Relaxed structures from a DFT study of interstitial F in amorphous In-Ga-Zn oxide (In:Ga:Zn = 1:1:2)

They can include metastable forms and reference structures, such as a clean host or a free molecule. Learned potentials proposed many of the starting structures, and made any amorphous part.

A periodic cell (FGa18In18O90Zn36, charge -1), relaxed in r2SCAN:
163
Lattice="12.6079 0 0 0 12.6079 0 0 0 12.6079" pbc="T T T"
O 9.872 0.139 0.107
O 1.82 6.172 0.108
Zn 5.405 11.795 0.064
Zn 7.788 3.654 0.16
O 10.942 9.683 0.194
O 3.333 11.854 0.204
O 8.178 9.291 0.348
O 11.706 6.976 0.46
O 1.417 10.006 0.465
O 2.588 3.256 0.794
In 9.793 7.895 0.808
O 7.308 11.967 0.788
Zn 11.727 0.453 0.917
O 7.724 5.559 0.929
Ga 6.222 6.575 0.93
Zn 3.219 7.168 0.87
In 2.63 1.077 0.969
O 12.575 4.384 1.328
Ga 12.404 9.901 1.299
Ga 8.542 0.648 1.393
Ga 0.432 6.181 1.383
Zn 3.322 10.216 1.407
Ga 10.766 3.834 1.459
O 8.127 2.407 1.578
Zn 6.934 10.147 1.632
O 4.575 1.535 1.688
O 4.604 5.979 1.746
O 11.282 2.111 1.831
In 4.556 3.713 1.815
O 6.266 8.029 2.098
O 12.081 11.528 2.085
O 3.225 8.472 2.431
O 4.861 11.114 2.478
O 1.422 1.181 2.716
In 1.071 3.232 2.687
O 9.942 4.872 2.673
O 12.407 8.749 2.704
Zn 8.046 5.013 2.795
O 9.507 8.069 2.772
O 9.412 0.184 2.941
O 1.428 6.302 2.904
Ga 4.933 0.315 3.048
O 6.207 3.956 3.229
Ga 4.713 7.611 3.181
Zn 7.324 2.338 3.399
Zn 1.524 8.229 3.424
O 3.043 3.624 3.502
O 7.436 10.325 3.512
O 6.596 0.619 3.702
In 10.565 1.748 3.8
In 7.662 8.295 3.854
Ga 10.909 8.368 3.933
Ga 12.152 11.287 3.904
O 12.08 3.418 4.127
Zn 2.606 5.407 4.146
Zn 8.138 12.029 4.137
Zn 10.911 5.07 4.294
O 7.514 6.216 4.277
Ga 1.742 0.45 4.427
O 3.637 0.578 4.369
Zn 5.62 10.616 4.37
O 8.869 2.779 4.459
O 5.451 8.689 4.536
O 1.338 11.25 4.495
O 4.302 6.356 4.587
O 11.624 6.83 4.596
O 11.851 0.324 4.676
O 11.151 10.016 4.771
Zn 3.623 2.377 5.14
In 5.923 4.983 5.075
O 1.739 8.343 5.313
O 9.177 8.29 5.351
O 1.625 1.874 5.737
O 1.401 4.993 5.75
O 8.934 11.872 5.915
In 0.505 6.879 6.036
O 5.762 11.61 5.992
In 0.017 3.246 6.114
O 4.589 3.751 6.125
O 10.155 4.858 6.1
In 8.733 6.411 6.111
Zn 9.692 10.047 6.103
Zn 1.861 10.148 6.092
Zn 10.761 0.008 6.289
In 4.499 7.965 6.288
O 10.788 1.966 6.505
In 8.811 3.144 6.503
O 7.265 4.915 6.739
O 3.748 9.858 6.778
Zn 3.097 4.825 6.853
Zn 7.285 12.522 6.867
Ga 4.247 11.936 6.981
O 4.155 1.232 7.135
O 7.299 1.817 7.11
O 6.491 7.822 7.081
O 3.21 6.698 7.336
O 2.229 11.951 7.282
Zn 5.571 2.518 7.501
O 11.857 6.98 7.655
O 11.133 11.431 7.788
In 2.195 1.467 7.856
O 9.278 9.532 7.949
Zn 7.273 9.346 8.024
O 12.165 3.782 8.063
O 1.191 9.562 8.126
Zn 10.621 5.136 8.168
O 9.096 6.569 8.216
O 2.463 3.65 8.259
Zn 10.361 8.043 8.424
O 7.501 11.288 8.489
In 10.95 1.928 8.635
O 9.385 3.444 8.55
In 7.014 6.383 8.619
In 0.426 11.486 8.715
O 0.331 1.013 8.784
Zn 0.538 7.923 8.845
In 3.169 9.985 8.834
Ga 9.433 11.297 8.812
O 4.63 11.525 8.802
Zn 0.917 4.579 9.136
O 5.188 5.677 9.237
O 9.553 0.476 9.301
In 3.316 6.48 9.442
O 5.685 2.933 9.472
Zn 7.733 3.209 9.48
Zn 3.772 3.225 9.691
O 1.285 6.383 9.697
O 6.885 8.314 9.771
O 3.908 8.409 9.908
Zn 6.274 11.501 9.931
O 11.599 8.455 9.992
O 2.71 1.638 10.084
Zn 3.766 0.056 10.244
O 11.004 5.309 10.194
O 2.287 11.352 10.192
O 7.453 5.055 10.355
O 9.441 10.44 10.566
Zn 0.763 1.617 10.706
O 11.299 2.094 10.768
O 12.41 11.226 10.772
O 3.539 4.771 10.927
Ga 5.593 5.07 10.981
Ga 5.384 8.568 11.008
Zn 8.237 8.803 11.007
Ga 11.188 9.934 10.992
O 5.482 0.329 11.095
Zn 9.501 1.173 11.105
O 0.749 3.75 11.052
Zn 9.116 5.505 11.144
Ga 11.471 3.847 11.204
Zn 11.572 6.898 11.153
Zn 6.023 2.092 11.316
O 7.977 2.356 11.257
O 5.906 10.272 11.433
O 9.472 7.344 11.453
O 5.616 6.837 11.818
Ga 1.468 11.383 11.835
Ga 2.122 4.471 12.081
O 0.883 0.54 12.407
O 5.698 3.777 12.407
O 10.074 4.152 12.399
Zn 8.986 11.014 12.5
F 4.035 8.77 12.603

A periodic cell (FGa18In18O90Zn36, charge -1), relaxed in HSE06:
163
Lattice="12.6079 0 0 0 12.6079 0 0 0 12.6079" pbc="T T T"
Zn 5.402 11.809 0.046
O 9.867 0.158 0.101
O 1.823 6.158 0.108
Zn 7.719 3.617 0.18
O 10.985 9.693 0.185
O 3.34 11.878 0.214
O 8.214 9.316 0.362
O 11.71 6.969 0.474
O 1.431 10.039 0.478
O 2.595 3.25 0.778
In 9.841 7.951 0.819
O 7.305 11.972 0.78
Zn 11.727 0.457 0.924
O 7.691 5.519 0.924
Ga 6.207 6.556 0.941
Zn 3.212 7.16 0.892
In 2.627 1.088 0.974
Ga 12.425 9.924 1.307
Ga 8.54 0.645 1.39
O 12.58 4.379 1.364
Ga 0.439 6.17 1.378
Zn 3.331 10.222 1.412
Ga 10.771 3.832 1.46
O 8.114 2.392 1.588
Zn 6.968 10.162 1.635
O 4.559 1.545 1.706
O 4.594 5.953 1.739
O 11.281 2.112 1.842
In 4.538 3.708 1.818
O 6.267 8 2.111
O 12.081 11.537 2.098
O 3.238 8.472 2.446
O 4.849 11.121 2.495
O 1.427 1.184 2.719
In 1.053 3.218 2.705
O 9.928 4.841 2.676
O 12.406 8.771 2.704
Zn 8.037 5.011 2.789
O 9.51 8.072 2.771
O 9.406 0.18 2.93
O 1.435 6.328 2.891
Ga 4.929 0.318 3.05
O 6.189 3.938 3.236
Ga 4.72 7.615 3.197
Zn 7.321 2.327 3.413
Zn 1.524 8.24 3.429
O 3.011 3.634 3.488
O 7.434 10.306 3.514
O 6.592 0.604 3.7
In 10.557 1.738 3.792
In 7.668 8.282 3.844
Ga 10.914 8.368 3.925
Ga 12.141 11.289 3.916
O 12.076 3.405 4.145
Zn 2.601 5.424 4.134
Zn 8.14 12.018 4.127
Zn 10.887 5.049 4.298
O 7.504 6.211 4.271
Ga 1.752 0.446 4.426
O 3.634 0.592 4.364
Zn 5.618 10.606 4.37
O 8.877 2.752 4.468
O 1.321 11.263 4.514
O 4.311 6.353 4.579
O 11.604 6.818 4.569
O 5.467 8.677 4.552
O 11.815 0.319 4.676
O 11.141 10.009 4.767
Zn 3.599 2.396 5.114
In 5.916 4.977 5.066
O 1.672 8.342 5.324
O 9.154 8.272 5.35
O 1.616 1.866 5.738
O 1.394 5.003 5.746
O 8.927 11.856 5.909
In 0.462 6.861 6.009
O 5.742 11.605 5.993
In 0.017 3.232 6.119
O 4.582 3.746 6.1
O 10.121 4.864 6.097
In 8.701 6.405 6.114
Zn 9.675 10.031 6.09
Zn 1.854 10.131 6.108
Zn 10.742 0.008 6.295
In 4.544 7.971 6.31
O 10.793 1.965 6.522
In 8.811 3.137 6.499
O 7.247 4.914 6.725
Zn 3.096 4.829 6.842
O 3.739 9.833 6.79
Zn 7.28 12.508 6.863
Ga 4.241 11.934 6.992
O 7.301 1.81 7.069
O 6.509 7.823 7.106
O 4.153 1.222 7.155
O 3.283 6.688 7.328
O 2.239 11.949 7.291
Zn 5.578 2.508 7.472
O 11.861 6.993 7.641
O 11.145 11.446 7.802
In 2.202 1.466 7.852
O 9.299 9.54 7.948
Zn 7.304 9.34 8.049
O 12.164 3.789 8.05
O 2.461 3.645 8.238
Zn 10.598 5.125 8.171
O 9.083 6.572 8.205
O 1.192 9.579 8.152
Zn 10.362 8.035 8.415
O 9.381 3.434 8.536
O 7.516 11.288 8.498
In 10.956 1.928 8.63
In 7.022 6.392 8.641
In 0.433 11.498 8.716
O 0.342 1.017 8.775
Zn 0.527 7.926 8.844
In 3.165 9.984 8.839
Ga 9.447 11.303 8.813
O 4.631 11.503 8.8
Zn 0.925 4.583 9.121
O 9.568 0.479 9.303
O 5.208 5.693 9.257
O 5.69 2.941 9.441
In 3.34 6.492 9.424
Zn 7.738 3.245 9.489
Zn 3.774 3.241 9.669
O 1.324 6.388 9.65
O 6.899 8.313 9.793
O 3.922 8.414 9.899
Zn 6.269 11.484 9.929
O 11.591 8.449 9.999
O 2.719 1.646 10.063
Zn 3.769 0.063 10.219
O 10.997 5.317 10.192
O 2.302 11.353 10.198
O 7.458 5.07 10.375
O 9.461 10.44 10.566
Zn 0.775 1.628 10.697
O 11.308 2.11 10.744
O 12.434 11.219 10.762
O 3.542 4.779 10.911
O 0.752 3.761 11.048
Ga 5.592 5.083 10.994
Ga 5.383 8.566 11.013
Zn 8.249 8.8 11.032
Ga 11.208 9.939 10.984
O 5.484 0.327 11.075
Zn 9.511 1.199 11.097
Ga 11.478 3.858 11.182
Zn 9.101 5.498 11.232
Zn 11.539 6.901 11.166
Zn 6.023 2.093 11.259
O 7.974 2.366 11.254
O 5.916 10.261 11.446
O 9.468 7.34 11.5
O 5.621 6.843 11.831
Ga 1.485 11.398 11.835
Ga 2.137 4.469 12.07
O 0.892 0.547 12.404
O 5.67 3.765 12.389
O 10.107 4.144 12.398
Zn 8.982 11.041 12.47
F 4.014 8.763 12.599

A periodic cell (Ga18In18O90Zn36), relaxed in r2SCAN:
162
Lattice="12.6079 0 0 0 12.6079 0 0 0 12.6079" pbc="T T T"
Zn 9.15 10.948 0.029
O 9.874 0.107 0.133
Zn 7.838 3.646 0.079
O 4.29 8.859 0.122
O 1.814 6.196 0.177
O 10.905 9.628 0.199
O 3.354 11.918 0.204
O 11.691 6.902 0.338
O 8.086 9.415 0.455
O 1.405 9.978 0.453
Zn 5.336 12.463 0.465
In 9.748 7.802 0.7
O 2.587 3.206 0.8
Zn 3.268 7.308 0.753
O 7.694 5.532 0.89
Ga 6.17 6.529 0.902
O 7.213 12.098 0.857
Zn 11.722 0.417 0.953
In 2.533 1.036 1.03
O 12.565 4.37 1.302
Ga 12.397 9.842 1.289
Zn 3.453 10.187 1.302
Ga 8.552 0.679 1.387
Ga 10.748 3.803 1.411
Ga 0.381 6.193 1.415
O 8.144 2.438 1.561
O 4.538 5.907 1.635
O 4.592 1.408 1.688
Zn 6.843 10.315 1.7
O 11.251 2.085 1.812
In 4.559 3.692 1.752
O 12.052 11.456 2.093
O 6.242 7.9 2.166
O 3.195 8.438 2.48
O 4.89 11.114 2.545
O 9.944 4.855 2.628
O 12.4 8.614 2.636
In 1.065 3.257 2.695
Zn 8.045 5.007 2.73
O 9.503 8.023 2.684
O 1.36 1.185 2.761
O 9.39 0.169 2.939
O 1.252 6.217 3.024
Ga 4.911 0.287 3.209
O 6.183 3.925 3.176
Ga 4.684 7.604 3.214
Zn 7.33 2.334 3.371
Zn 1.528 8.185 3.429
O 3.049 3.597 3.491
O 7.407 10.308 3.562
O 6.575 0.655 3.818
In 10.566 1.72 3.788
In 7.662 8.25 3.771
Ga 10.895 8.355 3.839
Ga 12.13 11.254 3.915
O 12.075 3.375 4.119
Zn 2.597 5.383 4.131
Zn 8.123 12.019 4.147
Zn 10.926 5.002 4.229
O 7.569 6.156 4.267
O 3.566 0.582 4.423
Ga 1.661 0.441 4.482
O 8.869 2.742 4.459
Zn 5.629 10.539 4.477
O 1.306 11.225 4.525
O 4.284 6.316 4.589
O 5.457 8.618 4.625
O 11.856 0.3 4.675
O 11.405 6.818 4.676
O 11.104 9.97 4.727
In 5.924 4.948 5.002
Zn 3.569 2.393 5.155
O 1.65 8.303 5.326
O 9.047 8.312 5.352
O 1.595 1.867 5.786
O 1.374 4.955 5.752
O 8.926 11.848 5.921
In 8.922 6.365 5.997
In 0.414 6.816 5.98
O 5.73 11.613 6.046
In 12.588 3.233 6.12
O 4.594 3.747 6.126
O 10.24 4.752 6.089
Zn 9.663 10.002 6.127
Zn 1.828 10.107 6.097
Zn 10.747 12.578 6.29
In 4.457 7.924 6.36
O 10.795 1.918 6.513
In 8.845 3.088 6.496
O 7.303 4.874 6.644
Zn 3.068 4.784 6.848
O 3.711 9.826 6.792
Zn 7.284 12.541 6.866
Ga 4.208 11.931 7.03
O 4.138 1.225 7.174
O 7.32 1.832 7.241
O 2.216 11.939 7.307
O 3.135 6.653 7.373
Zn 5.545 2.505 7.501
O 6.312 7.857 7.463
O 11.803 6.925 7.64
O 11.114 11.356 7.763
In 2.184 1.444 7.9
O 9.229 9.469 8.002
O 12.183 3.739 8.09
O 9.056 6.502 8.149
Zn 7.22 9.402 8.054
O 1.163 9.55 8.1
Zn 10.657 5.105 8.172
O 2.472 3.642 8.309
In 6.998 6.059 8.408
O 9.424 3.429 8.538
Zn 10.278 7.961 8.548
O 7.522 11.317 8.459
In 10.971 1.903 8.643
Zn 0.483 7.917 8.744
In 0.395 11.455 8.717
O 0.327 0.974 8.821
In 3.135 9.941 8.843
Ga 9.438 11.262 8.826
O 4.58 11.494 8.856
Zn 0.919 4.52 9.18
O 5.165 5.625 9.22
O 9.584 0.448 9.287
Zn 7.779 3.05 9.433
O 5.656 2.895 9.489
In 3.253 6.384 9.459
Zn 3.745 3.176 9.766
O 1.162 6.385 9.781
Zn 6.262 11.46 9.889
O 3.731 8.323 9.955
O 11.586 8.332 10.022
O 2.702 1.584 10.146
O 11.013 5.335 10.206
O 2.244 11.293 10.216
O 7.493 4.956 10.252
O 6.407 9.459 10.319
Zn 3.725 12.581 10.383
O 9.434 10.441 10.591
Zn 0.746 1.605 10.744
O 11.3 2.076 10.782
O 12.348 11.143 10.757
O 3.492 4.766 10.949
Ga 5.648 4.982 10.926
Zn 9.154 5.602 10.973
Ga 11.147 9.817 10.975
O 5.526 0.15 11.145
Zn 9.533 1.088 11.099
O 0.719 3.764 11.093
Zn 12.154 6.735 11.073
Zn 8.051 8.951 11.105
Zn 6.059 1.979 11.227
O 7.991 2.257 11.228
Ga 11.419 3.837 11.2
Ga 5.102 8.467 11.174
O 9.168 7.447 11.374
O 5.739 6.758 11.712
Ga 1.365 11.332 11.82
Ga 2.096 4.479 12.143
O 5.709 3.677 12.339
O 0.824 0.484 12.42
O 10.012 4.145 12.37
